Relaxed surfaces of CrInO3 (R3c)

Miller indices refer to the conventional cell with roughly a = 5.2 Å, c = 13.8 Å. A slab's termination, or an adsorbate's site, needn't be the most stable one. Unless it was free, the lattice is the bulk crystal's, which may come from another functional.

A (01-12) slab (8 Cr, 8 In and 24 O atoms, net moment 0.2 μB), relaxed in r2SCAN with the first 16 atoms held:
40
Lattice="5.26 0 0 0 5.4931 0 0 0 27.9747" pbc="T T F"
In 2.631 0.759 11.257
In 5.259 3.506 11.257
O 1.073 2.031 12.314
O 1.557 4.777 12.314
Cr 0.001 0.464 12.883
Cr 2.629 3.211 12.883
O 3.562 1.431 13.213
O 4.328 4.178 13.213
O 0.618 0.424 14.761
O 2.012 3.171 14.761
In 2.629 0.993 15.052
In 0.001 3.74 15.052
O 4.187 2.265 16.109
O 3.703 5.011 16.109
Cr 5.259 0.698 16.679
Cr 2.631 3.445 16.679
O 2.026 2.597 7.142
O 0.604 5.343 7.142
In 2.528 0.551 7.478
In 0.102 3.297 7.478
O 4.196 1.772 8.395
O 3.694 4.519 8.395
Cr 5.254 0.206 9.036
Cr 2.636 2.952 9.036
O 1.684 1.183 9.422
O 0.946 3.93 9.422
O 4.631 0.179 10.924
O 3.259 2.926 10.924
O 1.711 1.655 17.02
O 0.919 4.402 17.02
O 4.634 0.702 18.517
O 3.256 3.449 18.517
In 2.591 1.217 18.919
In 0.039 3.964 18.919
O 1.098 2.486 19.949
O 1.532 5.233 19.949
Cr 5.13 0.952 20.357
Cr 2.76 3.699 20.357
O 3.637 2.024 20.721
O 4.253 4.77 20.721

A (11-20) slab (8 Cr, 8 In and 24 O atoms), relaxed in r2SCAN:
40
Lattice="5.4931 0 0 0.468 7.5914 0 0 0 24.3756" pbc="T T F"
O 2.144 3.928 7.43
O 3.598 0.352 7.458
O 5.46 5.68 7.664
In 3.216 2.251 8.207
In 3.339 5.756 8.154
Cr 0.431 3.971 8.321
Cr 5.713 7.524 8.319
O 5.57 1.894 8.655
O 4.082 4.043 9.254
O 1.976 6.918 9.268
O 4.771 7.004 9.884
O 1.221 4.079 10.032
O 2.696 1.828 10.229
In 0.504 2.096 10.779
Cr 3.186 7.549 10.849
Cr 3.026 3.714 10.907
In 0.767 5.937 10.91
O 2.945 5.618 11.479
O 0.938 0.295 11.795
O 4.575 3.122 11.945
O 1.829 3.122 12.43
O 3.685 0.295 12.58
O 5.692 5.618 12.896
Cr 0.28 3.714 13.469
In 3.513 5.937 13.466
Cr 5.932 7.549 13.526
In 3.251 2.096 13.597
O 5.442 1.828 14.147
O 3.967 4.079 14.344
O 2.024 7.004 14.491
O 1.336 4.043 15.122
O 4.722 6.918 15.108
O 2.823 1.894 15.721
Cr 3.178 3.971 16.055
Cr 2.966 7.524 16.057
In 0.469 2.251 16.169
In 0.592 5.756 16.221
O 2.714 5.68 16.712
O 0.852 0.352 16.918
O 4.891 3.928 16.946

A (0001) slab (12 Cr, 12 In and 36 O atoms), relaxed in r2SCAN with the first 20 atoms held:
60
Lattice="5.26 0 0 0 9.1039 0 0 0 27.43" pbc="T T F"
Cr 5.259 3.026 11.751
Cr 2.629 7.578 11.751
O 1.698 3.284 12.739
O 4.187 4.365 12.742
O 4.328 7.836 12.739
O 1.557 8.917 12.742
O 4.642 1.437 12.754
O 2.012 5.989 12.754
In 2.631 1.509 13.389
In 0.001 6.061 13.389
Cr 2.631 4.542 14.041
Cr 0.001 9.094 14.041
O 3.562 0.248 15.03
O 1.073 1.329 15.033
O 3.248 2.953 15.044
O 0.932 4.8 15.03
O 3.703 5.881 15.033
O 0.618 7.505 15.044
In 5.259 3.025 15.68
In 2.629 7.577 15.68
Cr 2.635 4.543 7.629
Cr 0.005 9.095 7.629
O 1.741 0.212 8.077
O 4.219 1.39 8.083
O 1.936 2.944 8.098
O 4.371 4.764 8.077
O 1.589 5.942 8.083
O 4.566 7.496 8.098
In 5.258 3.03 8.89
In 2.628 7.582 8.89
Cr 2.633 1.505 9.334
Cr 0.003 6.057 9.334
O 0.949 1.741 10.407
O 3.674 2.85 10.407
O 0.632 4.499 10.417
O 3.579 6.293 10.407
O 1.044 7.402 10.407
O 3.262 9.051 10.417
In 2.629 4.546 11.15
In 5.259 9.098 11.15
Cr 2.63 1.505 16.347
Cr 0 6.057 16.347
O 4.324 1.717 17.314
O 1.598 2.86 17.321
O 4.61 4.498 17.332
O 1.694 6.269 17.314
O 4.228 7.412 17.321
O 1.98 9.05 17.332
In 2.63 4.538 18.242
In 0 9.09 18.242
Cr 0 3.019 18.602
Cr 2.63 7.571 18.602
O 0.627 1.54 19.605
O 3.666 3.211 19.595
O 0.973 4.297 19.607
O 3.257 6.092 19.605
O 1.036 7.763 19.595
O 3.603 8.849 19.607
In 2.628 1.495 19.661
In 5.258 6.047 19.661

A (10-14) slab (8 Cr, 8 In and 24 O atoms), relaxed in r2SCAN with the first 16 atoms held:
40
Lattice="5.26 0 0 0 7.6058 0 0 0 25.3054" pbc="T T F"
O 4.642 1.254 10.898
O 0.618 5.057 10.898
Cr 5.259 3.127 11.054
Cr 0.001 6.93 11.054
In 2.631 0.929 11.449
In 2.629 4.732 11.449
O 1.698 2.738 11.999
O 3.562 6.54 11.999
O 4.187 3.599 12.653
O 1.073 7.402 12.653
O 3.248 1.085 13.64
O 2.012 4.888 13.64
Cr 2.631 2.958 13.795
Cr 2.629 6.761 13.795
In 5.259 0.76 14.19
In 0.001 4.563 14.19
O 4.349 3.489 7.412
O 3.08 1.287 8.198
O 2.112 5.186 8.188
Cr 2.79 3.253 8.373
Cr 2.611 7.024 8.52
In 5.14 1.281 8.63
In 0.092 4.808 8.638
O 4.41 6.698 9.126
O 1.024 2.877 9.341
O 1.527 7.558 9.945
O 3.717 3.747 9.965
O 0.915 2.571 14.698
O 4.342 6.384 14.699
O 3.733 3.415 15.423
O 1.558 7.279 15.363
Cr 0.169 2.718 16.446
O 0.616 4.666 16.378
O 4.633 0.922 16.502
Cr 0.037 6.585 16.608
In 2.615 4.466 16.899
In 2.599 0.479 17.089
O 1.811 2.473 17.407
O 3.685 6.135 17.407
O 1.14 6.857 17.949
